Relaxed structures from a DFT study of Si on Hf's site in HfO2 (P21/c)

They can include metastable forms, forms that only their symmetry keeps from distorting, and reference structures, such as a clean host or a free molecule. Many lattices were held, and may come from another functional. Learned potentials proposed many of the starting structures, and made any amorphous part.

A supercell with the defect (31 Hf, 64 O and 1 Si atoms, charge +1, net moment 1 μB), relaxed in r2SCAN:
96
Lattice="1.7293 0 -10.4475 9.3624 0 5.2101 -5.1136 -10.3633 0.0068" pbc="T T T"
O -1.307 -8.606 -9.637
Hf 0.369 -2.41 -9.398
Hf -2.418 -10.088 -8.962
O -0.77 -6.05 -8.642
O 4.335 -0.882 -8.635
O 0.841 -4.031 -8.187
O 1.027 -9.051 -7.938
O 1.542 -6.534 -7.727
O 1.568 -1.975 -7.4
O -1.773 -9.541 -7.017
O 3.196 -4.19 -7.01
Hf -0.022 -5.395 -6.743
Hf 5.034 -5.377 -6.736
Hf 5.046 -0.255 -6.741
Hf 2.166 -8.008 -6.315
Hf 7.282 -2.824 -6.346
Si 2.436 -2.922 -6.147
O -1.201 -6.927 -6.038
O 3.872 -6.876 -6.008
O 3.784 -1.799 -6.04
O 0.877 -3.815 -5.559
O 5.75 -9.077 -5.356
O 5.696 -3.919 -5.353
O 0.624 -9.126 -5.328
O 1.081 -6.415 -5.114
O 6.203 -6.425 -5.128
O 6.169 -1.265 -5.121
O 1.07 -1.17 -5.029
O 7.998 -3.462 -4.459
O 2.942 -3.427 -4.53
O -2.172 -8.653 -4.414
O 2.936 -8.658 -4.411
Hf -0.435 -2.34 -4.152
Hf -0.453 -7.571 -4.138
Hf 4.655 -7.582 -4.144
Hf 4.67 -2.362 -4.12
Hf 1.783 -4.963 -3.756
Hf 1.791 -10.165 -3.672
Hf -3.359 -10.124 -3.669
Hf 6.855 -4.974 -3.711
O -1.651 -6.077 -3.422
O 3.485 -6.049 -3.432
O 3.479 -0.874 -3.402
O 8.69 -0.884 -3.38
O 0.22 -3.865 -2.832
O 5.329 -9.143 -2.738
O 0.227 -9.046 -2.722
O 5.294 -3.855 -2.739
O 5.773 -6.564 -2.515
O 0.69 -6.523 -2.517
O 5.814 -1.342 -2.503
O 0.664 -1.326 -2.444
O 2.536 -4.266 -1.878
O -2.601 -9.473 -1.773
O 2.537 -9.522 -1.778
O 7.6 -4.334 -1.815
Hf -0.882 -5.408 -1.564
Hf 4.223 -5.401 -1.537
Hf 9.367 -0.274 -1.471
Hf 4.231 -0.211 -1.524
Hf 1.341 -7.999 -1.092
Hf 6.433 -8.002 -1.083
Hf 1.35 -2.808 -1.114
Hf 6.44 -2.823 -1.086
O -2.064 -6.879 -0.798
O 3.024 -6.866 -0.792
O 3.039 -1.696 -0.793
O 8.133 -1.715 -0.794
O -0.223 -3.909 -0.195
O -0.239 -9.097 -0.107
O 4.851 -9.065 -0.115
O 4.869 -3.922 -0.118
O 0.254 -6.425 0.099
O 5.356 -6.433 0.105
O 5.361 -1.256 0.112
O 0.215 -1.24 0.203
O 2.063 -8.628 0.816
O 2.086 -3.481 0.768
O 7.226 -3.497 0.769
Hf -1.285 -7.544 1.088
Hf 3.78 -7.54 1.091
Hf 3.793 -2.374 1.078
Hf 0.892 -10.148 1.532
Hf 6.006 -4.96 1.509
Hf 0.892 -4.948 1.481
O 2.573 -6.023 1.848
O 7.726 -0.878 1.814
O 4.437 -9.008 2.5
O 4.414 -3.849 2.494
O 4.886 -6.484 2.728
O 4.91 -1.337 2.723
O 1.637 -9.482 3.417
O 6.761 -4.295 3.381
Hf 8.463 -0.213 3.709
Hf 5.572 -7.952 4.107
O 7.263 -1.708 4.412

A supercell with the defect (31 Hf, 64 O and 1 Si atoms, charge +1, net moment 1 μB), relaxed in HSE06:
96
Lattice="1.7293 0 -10.4475 9.3624 0 5.2101 -5.1136 -10.3633 0.0068" pbc="T T T"
O -1.289 -8.621 -9.668
Hf -2.407 -10.075 -8.978
O -0.786 -6.072 -8.621
O 4.321 -0.895 -8.621
O 0.883 -3.984 -8.17
O 1.037 -9.047 -7.946
O 1.531 -6.524 -7.721
O 1.585 -2.054 -7.376
O -1.757 -9.519 -7.041
O 3.23 -4.212 -7.01
Hf -0.02 -5.389 -6.75
Hf 5.04 -5.388 -6.734
Hf 5.036 -0.26 -6.743
Hf 7.279 -2.828 -6.353
Hf 2.168 -8.009 -6.316
Si 2.462 -2.976 -6.135
O -1.213 -6.9 -6.018
O 3.868 -6.872 -5.993
O 3.77 -1.805 -6.024
O 0.908 -3.837 -5.544
O 5.763 -9.072 -5.369
O 5.71 -3.921 -5.364
O 0.633 -9.127 -5.338
O 1.07 -6.424 -5.108
O 6.195 -6.431 -5.123
O 6.156 -1.266 -5.115
O 1.026 -1.143 -5.019
O 2.969 -3.46 -4.531
O 8.01 -3.484 -4.485
O -2.161 -8.671 -4.438
O 2.948 -8.681 -4.43
Hf 9.72 -2.416 -4.204
Hf -0.461 -7.567 -4.142
Hf 4.648 -7.582 -4.148
Hf 4.67 -2.366 -4.117
Hf -0.445 -2.33 -4.145
Hf 1.779 -4.97 -3.75
Hf 1.79 -10.165 -3.677
Hf -3.356 -10.121 -3.673
Hf 6.867 -4.98 -3.712
O -1.663 -6.091 -3.405
O 3.47 -6.073 -3.414
O 3.468 -0.892 -3.388
O 8.69 -0.902 -3.355
O 0.228 -3.861 -2.836
O 5.341 -9.157 -2.748
O 0.24 -9.046 -2.733
O 5.308 -3.862 -2.747
O 5.76 -6.568 -2.511
O 0.674 -6.519 -2.508
O 5.804 -1.341 -2.497
O 0.651 -1.324 -2.432
O 2.544 -4.254 -1.891
O -2.587 -9.455 -1.797
O 2.537 -9.505 -1.791
O 7.618 -4.31 -1.837
Hf -0.89 -5.402 -1.564
Hf 4.218 -5.403 -1.54
Hf 9.333 -0.253 -1.461
Hf 4.226 -0.21 -1.526
Hf 1.337 -7.991 -1.089
Hf 6.44 -7.999 -1.087
Hf 1.355 -2.81 -1.116
Hf 6.445 -2.825 -1.087
O -2.074 -6.857 -0.783
O 3.01 -6.85 -0.778
O 3.026 -1.678 -0.777
O 8.116 -1.697 -0.775
O -0.213 -3.905 -0.202
O -0.229 -9.091 -0.117
O 4.857 -9.043 -0.13
O 4.878 -3.917 -0.128
O 0.243 -6.42 0.109
O 5.345 -6.427 0.107
O 5.347 -1.254 0.118
O 0.198 -1.235 0.215
O 7.237 -3.513 0.749
O 2.072 -8.641 0.798
O 2.094 -3.493 0.755
Hf -1.295 -7.533 1.089
Hf 3.776 -7.536 1.086
Hf 3.787 -2.372 1.076
Hf 0.891 -10.142 1.531
Hf 6.011 -4.957 1.503
Hf 0.898 -4.943 1.485
O 7.71 -0.891 1.833
O 2.567 -6.034 1.859
O 4.449 -9.009 2.488
O 4.426 -3.85 2.483
O 4.882 -6.485 2.729
O 4.893 -1.334 2.729
O 1.644 -9.467 3.4
O 6.769 -4.276 3.36
Hf 8.456 -0.212 3.709
Hf 5.58 -7.951 4.099
O 7.246 -1.692 4.423

A supercell with the defect (31 Hf, 64 O and 1 Si atoms, charge +1, net moment 1 μB), relaxed in PBEsol:
96
Lattice="1.7293 0 -10.4475 9.3624 0 5.2101 -5.1136 -10.3633 0.0068" pbc="T T T"
O -1.306 -8.656 -9.647
Hf 0.402 -2.43 -9.349
Hf -2.451 -10.128 -8.938
O -0.828 -6.122 -8.624
O 4.335 -0.893 -8.626
O 0.826 -4.114 -8.23
O 1.033 -9.066 -7.941
O 1.54 -6.562 -7.735
O 1.541 -1.769 -7.488
O -1.759 -9.527 -7.017
O 3.143 -4.077 -7.009
Hf 0 -5.386 -6.771
Hf 5.015 -5.359 -6.73
Hf 5.067 -0.248 -6.743
Hf 2.169 -8.014 -6.32
Hf 7.296 -2.824 -6.331
Si 2.317 -2.743 -6.103
O -1.212 -6.918 -6.031
O 3.854 -6.851 -6.001
O 3.785 -1.75 -6.025
O 0.827 -3.776 -5.572
O 0.627 -9.115 -5.33
O 5.736 -9.09 -5.344
O 5.692 -3.911 -5.344
O 1.081 -6.393 -5.126
O 6.189 -6.424 -5.127
O 1.217 -1.293 -5.091
O 6.173 -1.26 -5.125
O 2.915 -3.388 -4.513
O -2.163 -8.656 -4.41
O 2.938 -8.647 -4.417
O 8 -3.468 -4.445
Hf -0.424 -2.36 -4.158
Hf -0.444 -7.559 -4.142
Hf 4.657 -7.573 -4.137
Hf 4.676 -2.363 -4.121
Hf 1.792 -4.946 -3.766
Hf 1.793 -10.156 -3.673
Hf -3.352 -10.137 -3.677
Hf 6.846 -4.973 -3.706
O -1.659 -6.084 -3.413
O 3.484 -6.042 -3.426
O 3.493 -0.866 -3.405
O 8.667 -0.886 -3.402
O 0.22 -3.873 -2.831
O 5.325 -9.113 -2.728
O 0.223 -9.044 -2.721
O 5.292 -3.854 -2.728
O 5.764 -6.557 -2.501
O 0.693 -6.527 -2.521
O 0.673 -1.329 -2.482
O 5.818 -1.346 -2.501
O 2.536 -4.274 -1.873
O -2.598 -9.478 -1.79
O 2.548 -9.517 -1.794
O 7.606 -4.33 -1.818
Hf -0.875 -5.422 -1.554
Hf 4.224 -5.408 -1.527
Hf 9.409 -0.303 -1.508
Hf 4.241 -0.215 -1.526
Hf 1.345 -8.012 -1.098
Hf 6.429 -8.008 -1.073
Hf 1.349 -2.81 -1.122
Hf 6.444 -2.826 -1.084
O -2.08 -6.887 -0.793
O 3.027 -6.874 -0.78
O 3.046 -1.7 -0.796
O 8.151 -1.706 -0.785
O -0.213 -3.905 -0.207
O -0.232 -9.106 -0.107
O 4.864 -9.136 -0.093
O 4.881 -3.931 -0.109
O 5.349 -6.453 0.123
O 0.238 -6.427 0.096
O 5.367 -1.263 0.111
O 0.229 -1.254 0.171
O 2.064 -8.631 0.817
O 2.091 -3.481 0.762
O 7.233 -3.5 0.775
Hf -1.293 -7.558 1.087
Hf 3.768 -7.532 1.113
Hf 3.798 -2.374 1.082
Hf 0.896 -10.153 1.53
Hf 6.001 -4.963 1.522
Hf 0.855 -4.924 1.49
O 7.74 -0.881 1.806
O 2.554 -6.019 1.869
O 4.444 -9.009 2.506
O 4.413 -3.847 2.502
O 4.868 -6.479 2.744
O 4.922 -1.342 2.721
O 1.646 -9.486 3.416
O 6.765 -4.302 3.386
Hf 8.467 -0.233 3.712
Hf 5.557 -7.971 4.115
O 7.274 -1.72 4.423

A supercell with the defect (31 Hf, 64 O and 1 Si atoms, charge +1, net moment 1 μB), relaxed in RPBE:
96
Lattice="1.7293 0 -10.4475 9.3624 0 5.2101 -5.1136 -10.3633 0.0068" pbc="T T T"
O -1.333 -8.625 -9.604
Hf 0.401 -2.42 -9.364
Hf -2.459 -10.139 -8.93
O -0.797 -6.079 -8.659
O 4.355 -0.866 -8.656
O 0.812 -4.097 -8.21
O 1.016 -9.06 -7.931
O 1.556 -6.554 -7.739
O 1.564 -1.766 -7.52
O -1.794 -9.573 -6.978
O 3.113 -4.078 -6.984
Hf -0.007 -5.389 -6.755
Hf 5.012 -5.354 -6.729
Hf 5.066 -0.246 -6.743
Hf 2.165 -8.008 -6.317
Hf 7.295 -2.821 -6.33
O -1.186 -6.96 -6.067
Si 2.304 -2.712 -6.082
O 3.868 -6.87 -6.028
O 3.8 -1.774 -6.048
O 0.808 -3.772 -5.563
O 0.612 -9.122 -5.321
O 5.718 -9.095 -5.337
O 5.677 -3.915 -5.334
O 1.093 -6.392 -5.129
O 6.205 -6.42 -5.132
O 1.265 -1.31 -5.125
O 6.19 -1.26 -5.133
O 2.894 -3.361 -4.485
O -2.19 -8.622 -4.373
O 2.911 -8.61 -4.383
O 7.979 -3.43 -4.41
Hf -0.421 -2.372 -4.167
Hf -0.443 -7.566 -4.139
Hf 4.659 -7.576 -4.137
Hf 4.677 -2.366 -4.121
Hf 1.794 -4.95 -3.763
Hf 1.79 -10.159 -3.674
Hf -3.348 -10.146 -3.678
Hf 6.841 -4.973 -3.702
O 3.512 -6.009 -3.456
O -1.634 -6.053 -3.446
O 3.52 -0.833 -3.436
O 8.691 -0.845 -3.443
O 0.205 -3.874 -2.823
O 5.309 -9.103 -2.721
O 0.207 -9.04 -2.712
O 5.277 -3.847 -2.718
O 5.784 -6.557 -2.506
O 0.713 -6.529 -2.527
O 0.691 -1.337 -2.505
O 5.837 -1.347 -2.507
O -2.624 -9.515 -1.757
O 2.531 -9.542 -1.767
O 7.582 -4.365 -1.779
O 2.516 -4.305 -1.844
Hf -0.872 -5.42 -1.557
Hf 4.227 -5.405 -1.525
Hf 9.409 -0.295 -1.518
Hf 4.241 -0.211 -1.525
Hf 1.345 -8.007 -1.096
Hf 6.428 -8.006 -1.069
Hf 1.346 -2.808 -1.122
Hf 6.443 -2.821 -1.081
O -2.055 -6.924 -0.825
O 3.051 -6.904 -0.808
O 3.07 -1.734 -0.831
O 8.175 -1.735 -0.82
O -0.232 -3.908 -0.195
O 4.846 -9.151 -0.083
O -0.247 -9.11 -0.098
O 4.869 -3.938 -0.099
O 5.365 -6.455 0.119
O 0.255 -6.423 0.09
O 5.382 -1.262 0.105
O 0.25 -1.253 0.152
O 2.042 -8.602 0.849
O 2.075 -3.461 0.783
O 7.214 -3.468 0.811
Hf -1.29 -7.565 1.086
Hf 3.77 -7.539 1.114
Hf 3.799 -2.379 1.079
Hf 0.898 -10.158 1.532
Hf 6 -4.969 1.528
Hf 0.858 -4.925 1.491
O 2.57 -5.997 1.846
O 7.766 -0.849 1.766
O 4.431 -9.009 2.513
O 4.395 -3.844 2.512
O 4.88 -6.481 2.74
O 4.939 -1.344 2.714
O 1.628 -9.511 3.447
O 6.742 -4.335 3.423
Hf 8.474 -0.225 3.7
Hf 5.559 -7.97 4.12
O 7.297 -1.746 4.384
